Relaxed point defects in In3AlO6 (R-3)

Each is one defect in a periodic cell, named by the atoms that it adds and removes. Nearby atoms may have rearranged, and its site needn't be the most stable one. Unless it was free, the lattice is the bulk crystal's, which may come from another functional.

One interstitial Ta atom (Al8In24O48Ta, charge +3), loosely relaxed in r2SCAN:
81
Lattice="0 0 -10.4599 -8.8503 5.1097 -3.4867 8.8503 5.1097 -3.4867" pbc="T T T"
O 0.333 8.786 -16.105
In -1.664 8.204 -15.414
O 2.879 7.718 -14.664
Al 8.75 5.121 -13.916
O -0.844 8.937 -13.45
O 3.711 4.055 -13.199
O 0.561 3.715 -12.762
O -1.455 5.312 -12.802
O 0.924 6.336 -12.809
In -3.483 5.706 -12.741
In 5.214 5.6 -12.594
In 2.279 7.949 -12.633
O 7.376 5.303 -12.527
In -6.147 4.663 -11.983
In -1.379 3.385 -11.826
In 2.147 4.792 -11.769
O -5.2 6.562 -11.773
In -0.744 7.104 -11.733
O -2.8 7.544 -11.682
O 3.493 6.461 -11.616
O -3.489 3.897 -11.262
O 5.332 3.826 -11.195
O 2.723 2.723 -11.139
Ta -8.559 5.065 -11.1
O 0.619 8.681 -11.084
O -1.011 3.974 -9.843
O 1.645 4.98 -9.715
O -0.642 6.687 -9.679
O -7.362 4.921 -9.535
O -3.886 6.298 -9.357
O 5.04 6.276 -9.343
O 2.917 7.88 -9.296
In -3.158 4.345 -9.241
In 5.793 4.298 -9.186
O 0.704 1.298 -9.112
In 2.243 2.921 -9.091
In 0.817 8.196 -9.019
Al 0.019 5.209 -8.724
In -0.978 2.449 -8.396
In -2.269 7.332 -8.359
Al -8.788 5.125 -8.315
In -5.772 6.022 -8.252
In 3.074 5.967 -8.292
O -3.019 2.424 -8.238
O -5.073 4.01 -8.173
O 3.876 3.996 -8.164
O -0.97 9.031 -8.065
O -1.665 5.264 -7.765
O 7.216 5.318 -7.764
O 0.64 3.703 -7.711
O 0.992 6.498 -7.646
Al -4.462 2.576 -7.003
Al 4.463 2.6 -7.031
O -0.462 1.452 -6.462
O -2.968 7.386 -6.376
O -5.509 6.315 -6.199
O 3.481 6.288 -6.236
O 2.908 2.741 -5.861
O -3.519 3.733 -5.858
O 5.351 3.75 -5.837
In 0.827 3.107 -5.67
In -2.184 5.339 -5.745
In 6.683 5.384 -5.642
In 1.385 6.812 -5.595
Al 4.52 7.543 -5.243
In -5.239 4.6 -4.869
In -2.329 2.248 -4.779
In 3.626 4.575 -4.8
O -0.94 3.82 -4.697
O -0.611 6.403 -4.725
O 1.502 4.889 -4.644
O -7.36 4.899 -4.447
O -3.744 6.163 -4.297
O 5.155 6.079 -4.188
O 0.956 1.404 -4.122
Al 0.003 5.071 -3.505
O -4.812 3.93 -2.921
O -2.716 2.277 -2.73
In 1.321 1.731 -2.051
Al 4.31 2.528 -1.758
O -0.605 1.396 -1.089

One interstitial Ta atom (Al8In24O48Ta, charge +1), loosely relaxed in r2SCAN:
81
Lattice="0 0 -10.4599 -8.8503 5.1097 -3.4867 8.8503 5.1097 -3.4867" pbc="T T T"
O 0.328 8.783 -16.116
In -1.665 8.204 -15.404
O 2.9 7.695 -14.657
Al 8.747 5.117 -13.911
O -0.824 8.93 -13.453
O 3.704 4.05 -13.203
O 0.559 3.713 -12.765
O -1.449 5.313 -12.803
O 0.925 6.335 -12.816
In -3.479 5.706 -12.748
In 5.211 5.597 -12.595
In 2.277 7.954 -12.631
O 7.381 5.302 -12.535
In -6.122 4.658 -11.935
In -1.379 3.386 -11.821
In 2.143 4.793 -11.768
O -5.193 6.571 -11.77
In -0.743 7.113 -11.739
O -2.801 7.543 -11.684
O 3.484 6.462 -11.612
O -3.504 3.898 -11.262
O 5.323 3.827 -11.2
O 2.724 2.724 -11.14
Ta -8.537 5.056 -11.118
O 0.608 8.696 -11.086
Al 4.383 7.687 -10.49
O -1.005 3.965 -9.836
O 1.638 4.977 -9.712
O -0.636 6.685 -9.685
O -7.357 4.932 -9.531
O -3.882 6.298 -9.369
O 5.026 6.281 -9.347
O 2.91 7.887 -9.306
In -3.16 4.34 -9.24
In 5.792 4.304 -9.192
O 0.707 1.302 -9.108
In 2.241 2.921 -9.088
In 0.813 8.202 -9.024
Al 0.018 5.209 -8.725
In -0.981 2.443 -8.371
In -2.271 7.332 -8.363
Al -8.795 5.139 -8.338
In -5.769 6.026 -8.252
In 3.073 5.972 -8.294
O -3.026 2.413 -8.235
O -5.069 4.01 -8.164
O 3.876 3.999 -8.163
O -0.974 9.029 -8.06
O -1.663 5.272 -7.768
O 7.214 5.315 -7.766
O 0.628 3.71 -7.701
O 0.988 6.497 -7.649
Al 4.466 2.602 -7.037
O -0.458 1.439 -6.444
O -2.974 7.391 -6.377
O -5.509 6.319 -6.197
O 3.493 6.278 -6.239
O 2.911 2.746 -5.874
O -3.522 3.737 -5.865
O 5.358 3.748 -5.847
In 0.828 3.103 -5.665
In -2.182 5.339 -5.746
In 6.691 5.382 -5.65
In 1.392 6.817 -5.597
Al 4.522 7.533 -5.247
In -5.245 4.598 -4.865
In -2.331 2.25 -4.78
In 3.629 4.568 -4.804
O -0.939 3.828 -4.689
O -0.607 6.406 -4.721
O 1.501 4.888 -4.641
O -7.369 4.898 -4.444
O -3.747 6.168 -4.3
O 5.164 6.076 -4.192
O 0.947 1.408 -4.117
Al 0.005 5.073 -3.508
O -4.821 3.916 -2.921
O -2.714 2.281 -2.725
In 1.317 1.726 -2.049
Al 4.306 2.53 -1.76
O -0.606 1.396 -1.078

One interstitial Ta atom (Al8In24O48Ta, charge +5), loosely relaxed in r2SCAN:
81
Lattice="0 0 -10.4599 -8.8503 5.1097 -3.4867 8.8503 5.1097 -3.4867" pbc="T T T"
O 0.552 8.806 -16.273
Al -4.478 7.591 -15.631
In -1.442 8.499 -15.435
O -0.348 6.795 -14.661
O 4.854 6.308 -14.566
O 2.282 7.84 -14.474
Al -0.022 5.048 -13.853
O -0.923 9.057 -13.412
In 3.943 7.794 -13.268
Ta 0.738 8.082 -13.266
O -5.148 3.994 -13.175
O 3.798 4.013 -13.179
O 7.332 5.324 -12.819
O 0.583 3.726 -12.71
O -1.596 5.202 -12.702
In -3.714 5.6 -12.594
In 5.284 5.424 -12.509
O 0.822 6.296 -12.527
In -6.73 4.874 -11.88
In -1.372 3.321 -11.698
In 2.222 4.765 -11.727
O 3.562 6.43 -11.686
O -5.385 6.446 -11.563
O -2.976 7.464 -11.626
In -1.061 6.785 -11.428
O 0.401 8.603 -11.358
O 2.784 2.71 -11.146
O -3.581 3.814 -11.103
O 5.421 3.773 -11.124
Al 4.389 7.659 -10.451
O -0.972 3.862 -9.694
O -7.341 4.84 -9.74
O 1.657 4.933 -9.709
O -0.659 6.614 -9.509
O 0.883 1.226 -9.324
O 4.986 6.254 -9.329
O 2.893 7.872 -9.342
O -3.799 6.321 -9.244
In 0.824 8.177 -9.164
In 2.247 2.895 -9.103
In 5.734 4.264 -9.109
In -2.865 4.463 -8.938
Al 0.079 5.1 -8.615
In -0.825 2.061 -8.303
In -5.8 5.924 -8.269
In 3.077 5.938 -8.322
O -2.965 2.372 -8.241
O -4.913 4.006 -8.174
In -2.273 7.408 -8.193
O -0.917 9.017 -8.153
O 3.841 3.952 -8.089
O 7.152 5.285 -7.772
O 0.676 3.584 -7.682
O 1.041 6.44 -7.715
O -1.533 5.345 -7.532
Al 4.392 2.582 -6.912
O -0.685 1.616 -6.221
O -5.415 6.304 -6.222
O 3.429 6.359 -6.236
O -2.8 7.406 -6.165
O -3.535 3.728 -5.809
O 2.911 2.739 -5.74
O 5.333 3.819 -5.735
In 6.731 5.386 -5.711
In 1.336 6.777 -5.735
In 0.811 3.125 -5.631
In -2.263 5.393 -5.564
Al -0.093 0.197 -5.162
In -2.274 2.265 -4.87
In -5.286 4.572 -4.824
In 3.581 4.591 -4.754
O -7.374 4.895 -4.673
O -0.951 4.028 -4.633
O 1.47 4.952 -4.594
O 0.971 1.319 -4.192
O -3.805 6.077 -4.176
O -2.709 2.328 -2.791
In 1.377 1.74 -2.133
Al -4.306 2.499 -2.046
O -0.604 1.38 -1.194
Al -0.009 0.008 -0.032

One interstitial Ta atom (Al8In24O48Ta, charge +2, atomic moments summing to 0.7 μB), loosely relaxed in r2SCAN:
81
Lattice="0 0 -10.4599 -8.8503 5.1097 -3.4867 8.8503 5.1097 -3.4867" pbc="T T T"
O 0.328 8.783 -16.115
In -1.665 8.203 -15.412
O 2.888 7.718 -14.664
Al 8.751 5.12 -13.918
O -0.843 8.924 -13.443
O 3.709 4.052 -13.201
O 0.561 3.713 -12.765
O -1.452 5.315 -12.805
O 0.924 6.335 -12.814
In -3.481 5.701 -12.739
In 5.207 5.601 -12.592
In 2.277 7.955 -12.632
O 7.377 5.303 -12.534
In -6.129 4.661 -11.987
In -1.375 3.388 -11.826
In 2.144 4.794 -11.768
O -5.198 6.565 -11.771
In -0.746 7.107 -11.736
O -2.804 7.54 -11.678
O 3.486 6.465 -11.612
O -3.484 3.896 -11.262
O 5.332 3.826 -11.202
O 2.725 2.725 -11.14
Ta -8.571 5.063 -11.103
O 0.619 8.687 -11.085
O -1.008 3.968 -9.839
O 1.641 4.978 -9.713
O -0.641 6.689 -9.68
O -7.364 4.931 -9.538
O -3.885 6.299 -9.36
O 5.035 6.277 -9.344
O 2.915 7.884 -9.299
In -3.161 4.344 -9.241
In 5.792 4.298 -9.189
O 0.703 1.3 -9.117
In 2.244 2.922 -9.089
In 0.816 8.194 -9.021
Al 0.018 5.208 -8.726
In -0.979 2.446 -8.389
In -2.27 7.333 -8.361
Al -8.792 5.128 -8.32
In -5.771 6.023 -8.252
In 3.076 5.97 -8.292
O -3.021 2.419 -8.239
O -5.071 4.01 -8.167
O 3.878 3.997 -8.161
O -0.972 9.029 -8.062
O -1.664 5.267 -7.767
O 7.216 5.311 -7.757
O 0.633 3.702 -7.709
O 0.989 6.494 -7.647
Al -4.463 2.576 -7.003
Al 4.464 2.6 -7.031
O -0.475 1.453 -6.45
O -2.969 7.386 -6.374
O -5.509 6.316 -6.196
O 3.486 6.287 -6.235
O 2.911 2.744 -5.866
O -3.516 3.732 -5.862
O 5.357 3.751 -5.84
In 0.827 3.103 -5.668
In -2.183 5.335 -5.745
In 6.684 5.387 -5.64
In 1.389 6.812 -5.596
Al 4.521 7.545 -5.245
In -5.237 4.599 -4.87
In -2.327 2.246 -4.779
In 3.629 4.572 -4.802
O -0.938 3.824 -4.691
O -0.609 6.405 -4.727
O 1.502 4.886 -4.642
O -7.362 4.898 -4.449
O -3.742 6.167 -4.296
O 5.157 6.082 -4.187
O 0.949 1.404 -4.118
Al 0.004 5.073 -3.507
O -4.811 3.927 -2.922
O -2.713 2.28 -2.727
In 1.322 1.731 -2.049
Al 4.309 2.528 -1.758
O -0.604 1.398 -1.084

One interstitial Ta atom (Al8In24O48Ta, charge +4, atomic moments summing to 0.8 μB), loosely relaxed in r2SCAN:
81
Lattice="0 0 -10.4599 -8.8503 5.1097 -3.4867 8.8503 5.1097 -3.4867" pbc="T T T"
O 0.476 8.839 -16.071
In -1.661 8.181 -15.444
O 2.845 7.836 -14.681
Al 8.79 5.12 -13.921
O -0.891 8.919 -13.44
O 3.717 4.05 -13.195
O 0.562 3.714 -12.771
O -1.463 5.319 -12.826
O 0.919 6.34 -12.815
In -3.507 5.683 -12.739
In 5.206 5.594 -12.585
In 2.277 7.947 -12.618
O 7.397 5.274 -12.516
In -6.205 4.678 -12.01
In -1.376 3.392 -11.849
In 2.144 4.794 -11.77
O -5.268 6.509 -11.752
In -0.763 7.081 -11.731
O -2.838 7.515 -11.684
O 3.493 6.464 -11.618
O -3.474 3.905 -11.276
O 5.356 3.819 -11.205
O 2.73 2.728 -11.134
O 0.644 8.669 -11.106
Ta -8.703 5.09 -11.033
Al 4.398 7.677 -10.49
O -0.998 3.984 -9.865
O 1.649 4.988 -9.712
O -0.64 6.706 -9.679
O -7.349 4.934 -9.616
O -3.885 6.296 -9.357
In -3.165 4.34 -9.253
O 5.04 6.262 -9.336
O 2.922 7.879 -9.298
In 5.773 4.282 -9.177
O 0.773 1.246 -9.085
In 2.243 2.939 -9.096
In 0.827 8.19 -9.021
Al 0.022 5.219 -8.732
In -0.961 2.474 -8.438
In -2.266 7.332 -8.367
O -3 2.413 -8.252
Al -8.777 5.116 -8.256
In 3.081 5.971 -8.285
O -5.07 4.008 -8.176
O 3.869 3.976 -8.152
In -5.751 6.025 -8.241
O -0.958 9.024 -8.028
O -1.663 5.255 -7.78
O 0.636 3.689 -7.718
O 7.228 5.3 -7.734
O 0.993 6.493 -7.649
Al 4.45 2.586 -7.018
O -0.54 1.474 -6.452
O -2.964 7.374 -6.383
O -5.508 6.318 -6.192
O 3.476 6.299 -6.218
O 2.908 2.739 -5.852
O -3.508 3.717 -5.861
O 5.36 3.753 -5.833
In -2.178 5.319 -5.759
In 0.835 3.117 -5.668
In 6.677 5.395 -5.61
In 1.396 6.799 -5.606
Al 4.511 7.572 -5.246
In -5.228 4.598 -4.884
In -2.32 2.237 -4.78
In 3.636 4.568 -4.794
O -0.598 6.414 -4.758
O -0.929 3.821 -4.699
O 1.511 4.894 -4.637
O -7.349 4.905 -4.466
O -3.732 6.156 -4.298
O 5.132 6.105 -4.173
O 0.973 1.396 -4.135
Al 0.004 5.077 -3.511
O -4.875 3.951 -2.915
O -2.724 2.283 -2.732
In 1.331 1.743 -2.049
Al 4.315 2.525 -1.753
O -0.599 1.406 -1.059
